Relaxed surfaces of ThPd6O8 (Fm-3m)

Miller indices refer to the conventional cell with roughly a = 9.7 Å. A slab's termination, or an adsorbate's site, needn't be the most stable one. Unless it was free, the lattice is the bulk crystal's, which may come from another functional.

A (111) slab (16 O, 12 Pd and 2 Th atoms), relaxed in r2SCAN with the first 15 atoms held:
30
Lattice="6.8669 0 0 -3.4334 5.9469 0 0 0 25.2393" pbc="T T F"
O -1.481 3.11 10.228
O 1.481 3.11 10.228
O 0 5.674 10.228
Pd 0 1.982 11.025
Th 3.433 1.982 11.025
Pd -1.717 4.956 11.025
Pd 1.717 4.956 11.025
O 1.481 0.855 11.822
O 5.386 0.855 11.822
O 3.433 4.237 11.822
O 3.433 1.982 13.417
Pd 1.717 0.991 13.829
Pd 5.15 0.991 13.829
Pd 3.433 3.965 13.829
O 0 0 14.241
O 0 3.965 7.714
Pd -1.668 3.001 8.184
Pd 1.668 3.001 8.184
Pd 0 5.891 8.184
O 3.433 1.982 8.555
O 1.948 1.125 15.804
O 4.919 1.125 15.804
O 3.433 3.698 15.804
Pd -1.683 2.993 16.535
Pd 1.683 2.993 16.535
Pd 0 5.908 16.535
Th 0 0 16.685
O 0 2.24 17.292
O -1.494 4.827 17.292
O 1.494 4.827 17.292

A (111) slab (32 O, 24 Pd and 4 Th atoms), relaxed in r2SCAN:
60
Lattice="6.8669 0 0 0 11.8938 0 0 0 26.8336" pbc="T T F"
O 6.202 3.652 8.134
Pd 6.026 1.682 8.2
Pd 4.428 4.461 8.183
O 4.383 10.433 8.253
Pd 6.186 10.983 8.547
O 1.991 5.058 9.742
O 3.467 7.652 9.801
O 1.381 11.019 9.763
O 6.837 1.705 10.027
O 4.842 5.12 9.998
Th 3.451 9.881 10.295
O 5.566 11.098 10.374
Th 0.08 4.062 10.519
Pd 1.701 0.927 10.647
Pd 1.8 6.881 10.61
Pd 5.137 6.969 10.644
Pd 3.367 3.978 10.738
Pd 5.145 1.047 10.887
Pd 0.128 9.849 10.896
O 3.395 0.227 11.432
O 1.911 2.791 11.408
O 0.031 6.231 11.4
O 1.63 8.69 11.409
O 4.887 2.918 11.469
O 5.4 8.751 11.463
O 3.478 9.9 12.923
O 6.849 3.983 12.952
Pd 1.691 2.94 13.399
Pd 5.125 3.007 13.434
Pd 6.859 5.985 13.414
Pd 1.765 8.911 13.398
Pd 5.198 8.93 13.435
Pd 3.426 11.856 13.419
O 3.416 1.964 13.882
O 0.045 7.941 13.91
O 1.454 3.029 15.364
O 5.345 3.156 15.426
O 6.828 5.72 15.402
O 1.966 9.089 15.371
O 5.063 9.151 15.424
O 3.465 11.61 15.434
Pd 1.711 4.9 15.947
Pd 3.561 7.992 15.938
Pd 6.801 1.969 16.096
Pd 5.135 5.02 16.186
Pd 1.704 10.872 16.19
Pd 5.234 10.959 16.224
Th 3.513 1.885 16.314
O 2.133 6.742 16.459
Th 0.017 7.96 16.538
O 1.409 0.827 16.836
O 3.404 4.242 16.807
O 0.033 10.189 17.033
O 5.425 0.889 17.092
O 4.814 6.822 17.071
Pd 2.752 6.858 18.287
Pd 2.592 4.265 18.634
O 0.949 7.408 18.58
Pd 0.995 1.486 18.651
O 2.769 2.295 18.7

A (331) slab (40 O, 30 Pd and 5 Th atoms), relaxed in r2SCAN with the first 32 atoms held:
75
Lattice="6.8669 0 0 3.4334 14.966 0 0 0 28.354" pbc="T T F"
O 1.953 0.231 11.938
O 4.914 0.231 11.938
O 3.433 5.297 12.266
Pd 1.717 4.332 12.736
Pd 5.15 4.332 12.736
Pd 6.867 11.815 12.736
O 6.867 3.367 13.206
O 5.386 8.433 13.533
O 8.348 8.433 13.533
O 6.867 0.679 13.839
Th 3.433 7.089 13.85
Pd 6.867 7.089 13.85
Pd 5.15 14.572 13.85
Pd 8.584 14.572 13.85
O 6.867 13.499 13.86
O 1.481 5.745 14.166
O 5.386 5.745 14.166
O 6.867 10.811 14.494
Pd 6.867 2.363 14.964
Pd 5.15 9.846 14.964
Pd 8.584 9.846 14.964
O 3.433 8.881 15.433
O 4.914 13.947 15.761
O 8.82 13.947 15.761
O 6.867 4.047 16.088
Pd 1.717 5.12 16.078
Pd 5.15 5.12 16.078
O 3.433 6.193 16.067
Pd 3.433 12.603 16.078
Th 6.867 12.603 16.078
O 4.914 11.259 16.394
O 8.82 11.259 16.394
O 6.867 9.13 8.051
Pd 5.148 8.231 8.529
Pd 8.586 8.231 8.529
O 3.433 7.307 8.821
O 4.937 12.364 9.127
O 8.797 12.364 9.127
Th 6.867 11.14 9.321
Pd 3.433 11.083 9.455
O 4.913 9.764 9.789
O 8.82 9.764 9.789
O 3.433 14.749 10.122
Pd 3.433 6.348 10.519
Pd 5.119 13.764 10.551
Pd 8.615 13.764 10.551
O 6.867 12.819 10.995
O 1.924 2.895 11.35
O 4.943 2.895 11.35
Th 6.867 1.596 11.568
Pd 5.16 9.103 11.646
Pd 8.574 9.103 11.646
O 6.867 10.173 11.572
Pd 3.433 1.603 11.675
O 3.433 8.051 11.665
O 6.867 1.411 16.742
Pd 1.71 0.422 17.145
Pd 5.156 0.422 17.145
Pd 3.433 7.891 17.211
O 6.867 14.427 17.587
O 1.914 4.515 17.992
O 4.953 4.515 17.992
Pd 3.433 3.208 18.236
Th 6.867 3.27 18.317
Pd 5.104 10.536 18.299
Pd 8.629 10.536 18.299
O 6.867 11.604 18.328
O 3.433 9.483 18.369
O 1.965 1.86 18.502
O 4.902 1.86 18.502
Pd 6.867 13.375 19.38
Pd 1.719 1.004 20.301
Pd 5.147 1.004 20.301
O 6.867 2.021 20.346
O 3.433 0.047 20.458

A (110) slab (24 O, 18 Pd and 3 Th atoms), relaxed in r2SCAN with the first 15 atoms held:
45
Lattice="6.8669 0 0 0 9.7112 0 0 0 24.4395" pbc="T T F"
O 3.433 3.475 11.243
O 3.433 6.236 11.243
Pd 1.717 2.428 11.479
Pd 5.15 2.428 11.479
Pd 1.717 7.283 11.479
Pd 5.15 7.283 11.479
O 0 1.381 11.715
O 0 8.331 11.715
Pd 0 0 13.196
O 1.481 3.475 13.196
O 5.386 3.475 13.196
Pd 0 4.856 13.196
Th 3.433 4.856 13.196
O 1.481 6.236 13.196
O 5.386 6.236 13.196
O 0 1.648 7.96
O 0 8.063 7.96
Pd 1.72 2.598 8.236
Pd 5.147 2.598 8.236
Pd 1.72 7.113 8.236
Pd 5.147 7.113 8.236
O 3.433 3.515 8.251
O 3.433 6.196 8.251
Th 0 0 9.605
Pd 3.433 4.856 9.695
Pd 3.433 0 9.789
O 1.97 1.362 9.805
O 4.896 1.362 9.805
O 1.97 8.35 9.805
O 4.896 8.35 9.805
O 0 1.354 14.684
O 0 8.358 14.684
Pd 1.709 2.388 14.928
Pd 5.157 2.388 14.928
Pd 1.709 7.323 14.928
Pd 5.157 7.323 14.928
O 3.433 3.404 15.135
O 3.433 6.307 15.135
Pd 3.433 0 16.533
Pd 3.433 4.856 16.532
Th 0 0 16.584
O 1.899 1.333 16.616
O 4.968 1.333 16.616
O 1.899 8.378 16.616
O 4.968 8.378 16.616

A (311) slab (64 O, 48 Pd and 8 Th atoms), relaxed in r2SCAN with the first 42 atoms held:
120
Lattice="11.8938 0 0 3.9646 13.1491 0 0 0 27.3322" pbc="T T F"
O 10.184 4.102 11.786
O 12.166 10.676 11.786
Pd 0.991 1.494 12.202
Pd 6.938 1.494 12.202
Pd 1.982 4.781 12.202
Th 7.929 4.781 12.202
Pd 2.973 8.069 12.202
Pd 8.92 8.069 12.202
Pd 3.965 11.356 12.202
Th 9.912 11.356 12.202
O 5.674 5.461 12.618
O 7.657 12.036 12.618
O 12.749 3.328 13.049
O 14.731 9.903 13.049
O 5.947 0.246 13.451
O 6.802 3.082 13.451
O 7.929 6.821 13.451
O 8.784 9.656 13.451
Pd 3.965 0.598 13.666
Pd 4.956 3.885 13.666
Pd 10.903 3.885 13.666
Pd 5.947 7.172 13.666
Pd 6.938 10.46 13.666
Pd 12.885 10.46 13.666
O 1.982 0.949 13.881
O 3.11 4.688 13.881
O 3.965 7.524 13.881
O 5.092 11.263 13.881
O 9.057 4.442 14.284
O 11.039 11.016 14.284
O 4.237 2.309 14.714
O 6.219 8.883 14.714
Th 1.982 2.988 15.13
Pd 7.929 2.988 15.13
Pd 2.973 6.276 15.13
Pd 8.92 6.276 15.13
Th 3.965 9.563 15.13
Pd 9.912 9.563 15.13
Pd 4.956 12.85 15.13
Pd 10.903 12.85 15.13
O 11.621 3.668 15.546
O 13.604 10.243 15.546
O 1.255 1.693 8.236
O 2.081 4.444 8.207
O 2.868 8.302 8.155
O 4.99 2.091 8.348
O 4.145 10.948 8.303
Pd 3.199 1.214 8.63
Pd 3.955 3.792 8.609
Pd 5.663 9.749 8.756
O 4.233 5.738 8.939
O 6.312 12.579 8.914
O 7.203 8.606 8.993
Th 2.019 6.595 9.152
Th 4.013 13.114 9.198
Pd 1.012 3.288 9.391
Pd 14.823 9.815 9.374
Pd 5.611 0.574 9.574
Pd 6.343 3 9.569
Pd 7.113 6.818 9.615
Pd 8.216 10.074 9.619
O 9.744 0.64 9.705
O 11.638 7.25 9.693
O 6.68 4.971 10.165
O 8.789 11.894 10.156
O 11.876 2.008 10.558
O 12.718 4.923 10.567
O 13.804 8.584 10.595
O 14.739 11.457 10.566
Pd 9.912 2.336 10.75
Pd 10.878 5.741 10.731
Pd 11.838 8.92 10.741
Pd 12.92 12.288 10.748
Pd 4.884 5.629 10.78
Pd 6.918 12.297 10.761
O 7.923 2.713 10.936
O 8.96 6.521 10.897
O 9.838 9.332 10.908
O 11.058 13.083 10.937
O 3.056 6.262 11.333
O 5.045 12.812 11.323
O 6.883 1.522 16.006
O 8.824 8.107 16.002
O 0.871 1.287 16.35
O 2.015 5.035 16.405
O 2.853 7.841 16.393
O 3.928 11.677 16.374
Pd 6.985 8.695 16.543
Pd 13.838 11.992 16.547
Pd 10.918 2.047 16.558
Pd 5.032 2.059 16.566
Pd 11.842 5.42 16.599
Pd 12.826 8.659 16.606
O 9.097 2.896 16.768
O 9.898 5.765 16.773
O 11.018 9.456 16.789
O 11.89 12.337 16.803
O 3.195 2.535 17.204
O 5.155 9.182 17.209
O 10.3 0.472 17.699
O 12.039 7.13 17.664
Pd 3.401 4.338 18.006
Pd 4.351 7.543 17.976
Pd 2.665 0.836 18.129
Pd 9.136 4.463 18.096
Pd 11.011 11.006 18.071
Th 7.989 1.288 18.199
Th 9.613 7.912 18.303
Pd 4.173 12.388 18.279
O 5.684 1.819 18.413
O 7.501 8.981 18.423
Pd 6.005 10.545 18.448
Pd 13.704 6.587 18.611
Pd 8.989 13.146 18.747
O 3.629 6.02 18.915
O 5.973 12.402 19.045
O 10.879 12.599 19.232
O 8.477 3.071 19.278
O 9.188 6.013 19.258
O 10.337 9.66 19.308

A (211) slab (96 O, 72 Pd and 12 Th atoms), relaxed in r2SCAN:
180
Lattice="13.7338 0 0 0 16.8204 0 0 0 27.5138" pbc="T T F"
O 13.632 2.021 7.912
O 3.409 5.379 7.922
O 13.627 14.433 7.879
O 10.298 5.87 8.025
Th 13.517 16.731 7.958
Pd 3.402 7.214 8.509
O 5.415 11.929 8.72
O 1.469 12.004 8.724
Pd 3.808 15.874 8.709
Pd 1.716 5.028 8.797
Pd 5.106 5.084 8.814
Pd 8.689 5.433 8.848
Pd 11.911 5.39 8.818
O 8.327 11.99 8.785
O 12.212 12.002 8.751
Pd 1.567 13.994 8.862
Pd 11.982 13.995 8.909
O 1.805 16.028 8.91
O 5.677 15.784 9.042
O 11.717 15.999 9.004
Pd 5.769 13.852 9.051
Pd 8.352 13.997 9.086
O 8.598 15.83 9.093
O 13.64 4.643 9.522
O 6.924 4.772 9.575
O 3.406 8.864 9.694
Th 10.293 11.18 9.705
Th 3.413 11.323 9.718
Pd 13.699 2.649 9.815
O 10.293 8.865 9.794
Pd 13.712 11.235 9.834
O 3.38 13.681 9.791
Pd 6.909 2.791 9.912
Pd 6.865 11.176 9.854
O 10.264 13.55 9.864
O 6.944 0.886 10.074
O 13.704 0.665 10.158
O 1.948 6.367 10.617
O 8.824 6.421 10.643
O 11.773 6.403 10.607
O 4.866 6.395 10.652
Pd 8.514 16.746 10.745
Pd 1.708 8.425 10.755
Pd 5.101 8.434 10.765
Pd 8.613 8.431 10.785
Pd 11.981 8.424 10.774
Pd 1.721 16.771 10.813
Pd 5.385 16.755 10.756
O 1.491 10.411 10.912
O 5.323 10.408 10.921
O 12.229 10.407 10.944
Pd 11.967 16.747 10.85
O 8.368 10.401 10.956
O 3.528 16.001 11.494
O 10.23 15.958 11.53
O 0.013 3.201 11.781
Pd 3.405 5.61 11.787
Pd 10.303 5.614 11.756
Th 13.73 5.602 11.758
Th 6.842 5.673 11.793
O -0.001 7.991 11.757
O 6.836 8.025 11.756
Pd 3.414 14.012 11.763
Pd 10.283 13.955 11.812
O 6.856 3.27 11.871
O 10.298 11.943 12.026
O 3.402 11.995 11.99
O 1.517 0.785 12.643
O 5.4 0.835 12.619
O 8.343 0.828 12.614
O 12.236 0.791 12.666
Pd 1.704 11.2 12.749
Pd 5.111 11.196 12.747
Pd 1.723 2.798 12.771
Pd 5.137 2.828 12.796
Pd 8.588 2.832 12.781
Pd 12.021 2.807 12.758
Pd 8.588 11.179 12.778
Pd 12.007 11.187 12.777
O 1.932 4.807 12.919
O 4.887 4.832 12.921
O 8.818 4.842 12.889
O 11.784 4.819 12.884
O 0.001 10.414 13.501
O 6.836 10.41 13.474
O 10.304 2.412 13.73
O 3.434 14.421 13.747
Pd 0.01 0 13.757
Th 3.478 0 13.757
Pd 6.877 0 13.757
Th 10.268 0 13.757
O 3.434 2.399 13.767
Pd 0.008 8.41 13.757
Pd 6.828 8.41 13.757
O 10.304 14.408 13.784
O 0.001 6.407 14.013
O 6.836 6.41 14.04
O 1.932 12.013 14.595
O 4.887 11.988 14.593
O 8.818 11.978 14.624
O 11.784 12.001 14.629
Pd 8.588 5.641 14.736
Pd 12.007 5.633 14.737
Pd 1.723 14.022 14.743
Pd 5.137 13.992 14.717
Pd 8.588 13.989 14.733
Pd 1.704 5.62 14.765
Pd 5.111 5.624 14.766
Pd 12.021 14.013 14.756
O 12.236 16.029 14.848
O 1.517 16.036 14.871
O 5.4 15.986 14.895
O 8.343 15.992 14.9
O 3.402 4.826 15.523
O 10.298 4.878 15.488
O 6.856 13.55 15.643
Pd 10.283 2.866 15.702
Th 6.842 11.147 15.72
Pd 3.405 11.211 15.727
O 0.013 13.619 15.732
Pd 3.414 2.808 15.751
O -0.001 8.829 15.756
O 6.836 8.796 15.758
Pd 10.303 11.206 15.758
Th 13.73 11.218 15.756
O 3.528 0.819 16.02
O 10.23 0.862 15.984
O 1.491 6.409 16.601
O 5.323 6.412 16.593
O 8.368 6.419 16.557
O 12.229 6.413 16.57
Pd 1.721 0.049 16.7
Pd 11.967 0.074 16.663
Pd 5.101 8.386 16.748
Pd 8.613 8.389 16.729
Pd 11.981 8.397 16.74
Pd 5.385 0.065 16.757
Pd 8.514 0.074 16.769
Pd 1.708 8.395 16.759
O 4.866 10.425 16.862
O 8.824 10.399 16.871
O 11.773 10.418 16.906
O 1.948 10.453 16.897
O 6.944 15.934 17.439
O 13.704 16.155 17.355
O 10.264 3.271 17.65
Pd 6.909 14.029 17.602
O 3.38 3.14 17.723
Pd 6.865 5.645 17.66
Pd 13.712 5.586 17.68
O 10.293 7.956 17.72
Pd 13.699 14.171 17.698
Th 3.413 5.497 17.796
Th 10.293 5.64 17.808
O 3.406 7.956 17.819
O 6.924 12.048 17.938
O 13.64 12.177 17.992
O 8.598 0.99 18.421
Pd 8.352 2.824 18.428
O 11.717 0.822 18.51
O 5.677 1.036 18.472
Pd 5.769 2.968 18.463
O 1.805 0.792 18.604
Pd 11.982 2.825 18.605
Pd 1.567 2.826 18.652
O 8.327 4.83 18.729
Pd 8.689 11.388 18.666
Pd 11.911 11.43 18.696
Pd 5.106 11.737 18.7
Pd 1.716 11.792 18.717
Pd 3.808 0.946 18.805
O 1.469 4.816 18.789
O 12.212 4.818 18.763
O 5.415 4.891 18.794
Pd 3.402 9.606 19.004
O 10.298 10.95 19.488
Th 13.517 0.089 19.555
O 13.627 2.387 19.635
O 3.409 11.442 19.591
O 13.632 14.8 19.602
